Relaxed structures from a DFT study of SiBrI3 adsorbed on Si-terminated NbSi2(10-12)

They can include metastable forms and reference structures, such as a clean host or a free molecule. Learned potentials proposed many of the starting structures, and made any amorphous part.

A slab (BrI3Nb27Si61), relaxed in rev-vdW-DF2 with the first 45 atoms held:
92
Lattice="14.3393 0 0 -4.658 10.7008 0 0 0 27.5" pbc="T T F"
Si 10.837 1.617 6
Si 6.56 2.243 6.037
Si -0.275 5.184 6
Si 9.787 5.81 6.037
Si 2.952 8.751 6
Si -1.325 9.377 6.037
Si 13.782 0.504 6.487
Si 2.67 4.071 6.487
Si 5.897 7.638 6.487
Nb 8.364 0.541 6.881
Si 4.105 1.081 6.863
Nb 11.592 4.108 6.881
Si 7.332 4.648 6.863
Nb 0.479 7.674 6.881
Si 10.559 8.215 6.863
Nb 0.284 2.986 7.313
Nb 3.511 6.553 7.313
Nb 6.738 10.12 7.313
Nb 1.702 0.082 7.744
Nb 4.929 3.648 7.744
Nb 8.156 7.215 7.744
Si 9.119 3.031 7.763
Si -1.993 6.598 7.763
Si 1.234 10.165 7.763
Si 12.238 1.901 8.138
Si 1.126 5.468 8.138
Si 4.353 9.035 8.138
Si 6.803 2.023 8.588
Si 2.526 2.649 8.626
Si 10.03 5.59 8.588
Si 5.753 6.216 8.626
Si -1.082 9.157 8.588
Si 8.981 9.783 8.626
Si 9.748 0.911 9.076
Si -1.364 4.478 9.076
Si 1.863 8.045 9.076
Nb 4.331 0.947 9.47
Si 0.071 1.487 9.451
Nb 7.558 4.514 9.47
Si 3.298 5.054 9.451
Nb 10.785 8.081 9.47
Si 6.525 8.621 9.451
Nb 10.589 3.393 9.901
Nb -0.523 6.96 9.901
Nb 2.704 10.526 9.901
Nb 12.009 0.503 10.329
Si 5.078 3.414 10.323
Nb 0.892 4.06 10.313
Si 8.332 6.994 10.344
Nb 4.112 7.631 10.304
Si -2.806 10.566 10.32
Si 8.219 2.305 10.709
Si 11.439 5.872 10.747
Si 0.336 9.438 10.705
Si 12.836 3.103 11.196
Si 5.922 5.963 11.166
Si 1.723 6.633 11.176
Si 9.185 9.541 11.234
Si 4.95 10.211 11.193
Si 2.73 2.433 11.258
Si 5.707 1.321 11.712
Si -2.166 8.475 11.667
Si 8.941 4.897 11.75
Nb 0.314 1.382 12.027
Nb 3.534 4.948 12.035
Nb 6.74 8.501 12.033
Si 10.445 1.894 12.2
Si -0.645 5.46 12.212
Si 2.577 9.032 12.205
Nb 3.361 0.208 12.409
Nb 6.582 3.762 12.406
Nb 9.811 7.354 12.495
Nb 7.963 0.877 12.865
Si 1.162 3.797 12.95
Nb 11.206 4.447 12.939
Si 4.386 7.336 12.939
Nb 0.089 8.026 12.863
Si 12.289 0.1 12.973
Si 4.204 2.634 13.215
Si 7.257 6.194 13.152
Si -3.663 9.816 13.174
Si 12.708 2.385 13.522
Si -2.155 6.935 13.544
Si 8.893 3.251 13.591
Si 1.724 6.188 13.574
Si 4.855 9.68 13.585
Si 1.032 10.425 13.605
I 8.924 7.2 15.487
I 11.981 4.5 15.825
Si 10.922 6.585 17.013
Br -2.004 8.313 17.233
I 10.041 5.936 19.226

A slab (BrI3Nb27Si61), relaxed in rev-vdW-DF2 with the first 45 atoms held:
92
Lattice="14.3393 0 0 -4.658 10.7008 0 0 0 27.5" pbc="T T F"
Si 10.837 1.617 6
Si 6.56 2.243 6.037
Si -0.275 5.184 6
Si 9.787 5.81 6.037
Si 2.952 8.751 6
Si -1.325 9.377 6.037
Si 13.782 0.504 6.487
Si 2.67 4.071 6.487
Si 5.897 7.638 6.487
Nb 8.364 0.541 6.881
Si 4.105 1.081 6.863
Nb 11.592 4.108 6.881
Si 7.332 4.648 6.863
Nb 0.479 7.674 6.881
Si 10.559 8.215 6.863
Nb 0.284 2.986 7.313
Nb 3.511 6.553 7.313
Nb 6.738 10.12 7.313
Nb 1.702 0.082 7.744
Nb 4.929 3.648 7.744
Nb 8.156 7.215 7.744
Si 9.119 3.031 7.763
Si -1.993 6.598 7.763
Si 1.234 10.165 7.763
Si 12.238 1.901 8.138
Si 1.126 5.468 8.138
Si 4.353 9.035 8.138
Si 6.803 2.023 8.588
Si 2.526 2.649 8.626
Si 10.03 5.59 8.588
Si 5.753 6.216 8.626
Si -1.082 9.157 8.588
Si 8.981 9.783 8.626
Si 9.748 0.911 9.076
Si -1.364 4.478 9.076
Si 1.863 8.045 9.076
Nb 4.331 0.947 9.47
Si 0.071 1.487 9.451
Nb 7.558 4.514 9.47
Si 3.298 5.054 9.451
Nb 10.785 8.081 9.47
Si 6.525 8.621 9.451
Nb 10.589 3.393 9.901
Nb -0.523 6.96 9.901
Nb 2.704 10.526 9.901
Nb 12.005 0.496 10.313
Si 5.083 3.429 10.322
Nb 0.894 4.061 10.312
Si 8.316 7.005 10.316
Nb 4.123 7.633 10.314
Si -2.801 10.558 10.32
Si 8.222 2.297 10.748
Si 11.449 5.873 10.706
Si 0.335 9.44 10.71
Si 2.734 2.434 11.246
Si 12.836 3.066 11.181
Si 1.73 6.641 11.183
Si 4.95 10.213 11.162
Si 5.956 6.005 11.252
Si 9.19 9.573 11.254
Si 5.736 1.339 11.702
Si 8.953 4.924 11.661
Si -2.177 8.463 11.713
Nb 0.313 1.382 12.039
Nb 3.54 4.95 12.038
Nb 6.776 8.518 12.025
Si 10.458 1.909 12.243
Si -0.651 5.463 12.207
Si 2.58 9.015 12.202
Nb 3.363 0.211 12.4
Nb 6.585 3.791 12.413
Nb 9.813 7.347 12.405
Si 12.265 0.236 12.948
Si 1.17 3.753 12.948
Nb 11.2 4.463 12.866
Nb 0.079 8.005 12.86
Nb 7.991 0.878 12.96
Si 4.398 7.337 12.952
Si 4.209 2.638 13.204
Si 7.432 6.213 13.206
Si -3.684 9.768 13.216
Si 4.993 9.7 13.53
Si 0.999 10.405 13.537
Si 12.821 2.615 13.579
Si 8.921 3.413 13.57
Si 1.632 6.087 13.566
Si -2.197 6.863 13.606
I 8.064 1.511 15.902
I 2.207 8.339 16.243
I 6.091 9.304 16.726
Si 3.761 10.023 17.196
Br 3.509 10.457 19.372

A slab (BrI3Nb27Si61), relaxed in rev-vdW-DF2 with the first 45 atoms held:
92
Lattice="14.3393 0 0 -4.658 10.7008 0 0 0 27.5" pbc="T T F"
Si 10.837 1.617 6
Si 6.56 2.243 6.037
Si -0.275 5.184 6
Si 9.787 5.81 6.037
Si 2.952 8.751 6
Si -1.325 9.377 6.037
Si 13.782 0.504 6.487
Si 2.67 4.071 6.487
Si 5.897 7.638 6.487
Nb 8.364 0.541 6.881
Si 4.105 1.081 6.863
Nb 11.592 4.108 6.881
Si 7.332 4.648 6.863
Nb 0.479 7.674 6.881
Si 10.559 8.215 6.863
Nb 0.284 2.986 7.313
Nb 3.511 6.553 7.313
Nb 6.738 10.12 7.313
Nb 1.702 0.082 7.744
Nb 4.929 3.648 7.744
Nb 8.156 7.215 7.744
Si 9.119 3.031 7.763
Si -1.993 6.598 7.763
Si 1.234 10.165 7.763
Si 12.238 1.901 8.138
Si 1.126 5.468 8.138
Si 4.353 9.035 8.138
Si 6.803 2.023 8.588
Si 2.526 2.649 8.626
Si 10.03 5.59 8.588
Si 5.753 6.216 8.626
Si -1.082 9.157 8.588
Si 8.981 9.783 8.626
Si 9.748 0.911 9.076
Si -1.364 4.478 9.076
Si 1.863 8.045 9.076
Nb 4.331 0.947 9.47
Si 0.071 1.487 9.451
Nb 7.558 4.514 9.47
Si 3.298 5.054 9.451
Nb 10.785 8.081 9.47
Si 6.525 8.621 9.451
Nb 10.589 3.393 9.901
Nb -0.523 6.96 9.901
Nb 2.704 10.526 9.901
Nb 12.006 0.492 10.304
Si 5.083 3.419 10.326
Nb 0.894 4.058 10.31
Si 8.333 6.993 10.345
Nb 4.113 7.632 10.303
Si -2.804 10.554 10.326
Si 8.221 2.304 10.712
Si 11.439 5.871 10.725
Si 0.336 9.438 10.709
Si 12.833 3.064 11.182
Si 5.925 5.974 11.187
Si 1.726 6.637 11.178
Si 4.945 10.207 11.18
Si 2.727 2.426 11.257
Si 9.176 9.548 11.257
Si 5.709 1.324 11.709
Si 8.924 4.897 11.73
Si -2.187 8.451 11.717
Nb 0.307 1.38 12.036
Nb 3.534 4.948 12.036
Nb 6.743 8.514 12.022
Si 10.466 1.888 12.206
Si -0.623 5.441 12.189
Si 2.579 9.03 12.207
Nb 3.361 0.199 12.414
Nb 6.581 3.768 12.419
Nb 9.798 7.333 12.498
Si 12.263 0.198 12.944
Nb 7.966 0.879 12.865
Si 1.167 3.789 12.949
Nb 11.193 4.443 12.873
Si 4.396 7.355 12.934
Nb 0.091 8.021 12.861
Si 4.205 2.636 13.211
Si 7.279 6.224 13.17
Si -3.672 9.805 13.197
Si 12.798 2.572 13.576
Si 8.928 3.255 13.595
Si 1.715 6.176 13.574
Si -2.109 6.816 13.57
Si 4.916 9.721 13.58
Si 1.042 10.428 13.603
I 9.582 6.538 15.512
I 8.67 10.431 16.54
I 5.708 7.67 16.631
Si 8.117 8.071 17.011
Br 8.631 7.58 19.128

A slab (BrI3Nb27Si61), relaxed in rev-vdW-DF2 with the first 45 atoms held:
92
Lattice="14.3393 0 0 -4.658 10.7008 0 0 0 27.5" pbc="T T F"
Si 10.837 1.617 6
Si 6.56 2.243 6.037
Si -0.275 5.184 6
Si 9.787 5.81 6.037
Si 2.952 8.751 6
Si -1.325 9.377 6.037
Si 13.782 0.504 6.487
Si 2.67 4.071 6.487
Si 5.897 7.638 6.487
Nb 8.364 0.541 6.881
Si 4.105 1.081 6.863
Nb 11.592 4.108 6.881
Si 7.332 4.648 6.863
Nb 0.479 7.674 6.881
Si 10.559 8.215 6.863
Nb 0.284 2.986 7.313
Nb 3.511 6.553 7.313
Nb 6.738 10.12 7.313
Nb 1.702 0.082 7.744
Nb 4.929 3.648 7.744
Nb 8.156 7.215 7.744
Si 9.119 3.031 7.763
Si -1.993 6.598 7.763
Si 1.234 10.165 7.763
Si 12.238 1.901 8.138
Si 1.126 5.468 8.138
Si 4.353 9.035 8.138
Si 6.803 2.023 8.588
Si 2.526 2.649 8.626
Si 10.03 5.59 8.588
Si 5.753 6.216 8.626
Si -1.082 9.157 8.588
Si 8.981 9.783 8.626
Si 9.748 0.911 9.076
Si -1.364 4.478 9.076
Si 1.863 8.045 9.076
Nb 4.331 0.947 9.47
Si 0.071 1.487 9.451
Nb 7.558 4.514 9.47
Si 3.298 5.054 9.451
Nb 10.785 8.081 9.47
Si 6.525 8.621 9.451
Nb 10.589 3.393 9.901
Nb -0.523 6.96 9.901
Nb 2.704 10.526 9.901
Nb 12.009 0.501 10.316
Si 5.078 3.422 10.314
Nb 0.892 4.062 10.308
Si 8.313 6.999 10.317
Nb 4.122 7.63 10.309
Si -2.793 10.563 10.316
Si 8.219 2.296 10.708
Si 11.453 5.877 10.742
Si 0.337 9.44 10.706
Si 12.836 3.066 11.141
Si 5.956 6.007 11.241
Si 1.727 6.623 11.155
Si 4.955 10.2 11.183
Si 2.73 2.436 11.256
Si 9.182 9.572 11.257
Si 5.702 1.329 11.714
Si 8.964 4.909 11.698
Si -2.173 8.476 11.684
Nb 0.319 1.379 12.024
Nb 3.54 4.949 12.044
Nb 6.769 8.517 12.039
Si 10.485 1.881 12.229
Si -0.644 5.476 12.223
Si 2.583 9.027 12.216
Nb 3.358 0.208 12.407
Nb 6.572 3.783 12.389
Nb 9.812 7.351 12.405
Nb 7.958 0.858 12.859
Si 1.156 3.827 12.937
Si 4.403 7.354 12.946
Nb 0.078 8.027 12.854
Si 12.291 0.222 12.951
Nb 11.22 4.445 12.954
Si 4.196 2.633 13.216
Si 7.422 6.211 13.2
Si -3.674 9.769 13.212
Si 12.944 2.626 13.525
Si 8.828 3.224 13.488
Si 1.783 6.261 13.556
Si -2.197 6.926 13.589
Si 4.908 9.712 13.581
Si 1.028 10.425 13.604
I 10.452 4.155 15.777
I -0.15 5.798 16.499
I -0.669 1.81 16.553
Si -1.685 4.001 17.255
Br 12.245 3.966 19.46

A slab (BrI3Nb27Si61), relaxed in rev-vdW-DF2 with the first 45 atoms held:
92
Lattice="14.3393 0 0 -4.658 10.7008 0 0 0 27.5" pbc="T T F"
Si 10.837 1.617 6
Si 6.56 2.243 6.037
Si -0.275 5.184 6
Si 9.787 5.81 6.037
Si 2.952 8.751 6
Si -1.325 9.377 6.037
Si 13.782 0.504 6.487
Si 2.67 4.071 6.487
Si 5.897 7.638 6.487
Nb 8.364 0.541 6.881
Si 4.105 1.081 6.863
Nb 11.592 4.108 6.881
Si 7.332 4.648 6.863
Nb 0.479 7.674 6.881
Si 10.559 8.215 6.863
Nb 0.284 2.986 7.313
Nb 3.511 6.553 7.313
Nb 6.738 10.12 7.313
Nb 1.702 0.082 7.744
Nb 4.929 3.648 7.744
Nb 8.156 7.215 7.744
Si 9.119 3.031 7.763
Si -1.993 6.598 7.763
Si 1.234 10.165 7.763
Si 12.238 1.901 8.138
Si 1.126 5.468 8.138
Si 4.353 9.035 8.138
Si 6.803 2.023 8.588
Si 2.526 2.649 8.626
Si 10.03 5.59 8.588
Si 5.753 6.216 8.626
Si -1.082 9.157 8.588
Si 8.981 9.783 8.626
Si 9.748 0.911 9.076
Si -1.364 4.478 9.076
Si 1.863 8.045 9.076
Nb 4.331 0.947 9.47
Si 0.071 1.487 9.451
Nb 7.558 4.514 9.47
Si 3.298 5.054 9.451
Nb 10.785 8.081 9.47
Si 6.525 8.621 9.451
Nb 10.589 3.393 9.901
Nb -0.523 6.96 9.901
Nb 2.704 10.526 9.901
Nb 12.006 0.495 10.31
Si 5.089 3.434 10.317
Nb 0.896 4.066 10.316
Si 8.307 6.99 10.317
Nb 4.119 7.628 10.305
Si -2.799 10.563 10.317
Si 8.222 2.305 10.707
Si 11.445 5.865 10.708
Si 0.339 9.442 10.739
Si 12.838 3.067 11.183
Si 1.723 6.642 11.161
Si 9.181 9.57 11.242
Si 4.953 10.199 11.174
Si 2.727 2.44 11.256
Si 5.959 6.002 11.253
Si 5.717 1.348 11.678
Si 8.93 4.896 11.715
Si -2.155 8.471 11.711
Nb 0.314 1.384 12.037
Nb 3.544 4.95 12.03
Nb 6.766 8.519 12.04
Si 10.464 1.893 12.212
Si -0.633 5.455 12.22
Si 2.587 9.028 12.227
Nb 3.359 0.222 12.399
Nb 6.586 3.777 12.408
Nb 9.802 7.347 12.393
Si 12.281 0.216 12.948
Nb 7.965 0.888 12.858
Nb 11.189 4.431 12.861
Si 4.401 7.366 12.931
Nb 0.101 8.022 12.948
Si 1.167 3.772 12.96
Si 4.212 2.636 13.208
Si 7.423 6.203 13.217
Si -3.696 9.781 13.198
Si 1.762 6.154 13.528
Si -2.268 6.795 13.522
Si 12.788 2.572 13.578
Si 8.915 3.288 13.602
Si 4.946 9.763 13.574
Si 1.034 10.493 13.569
I -0.614 7.995 15.82
I 3.391 7.601 16.634
I 6.303 0.484 17.348
Si 1.332 8.741 17.398
Br 0.813 8.079 19.469
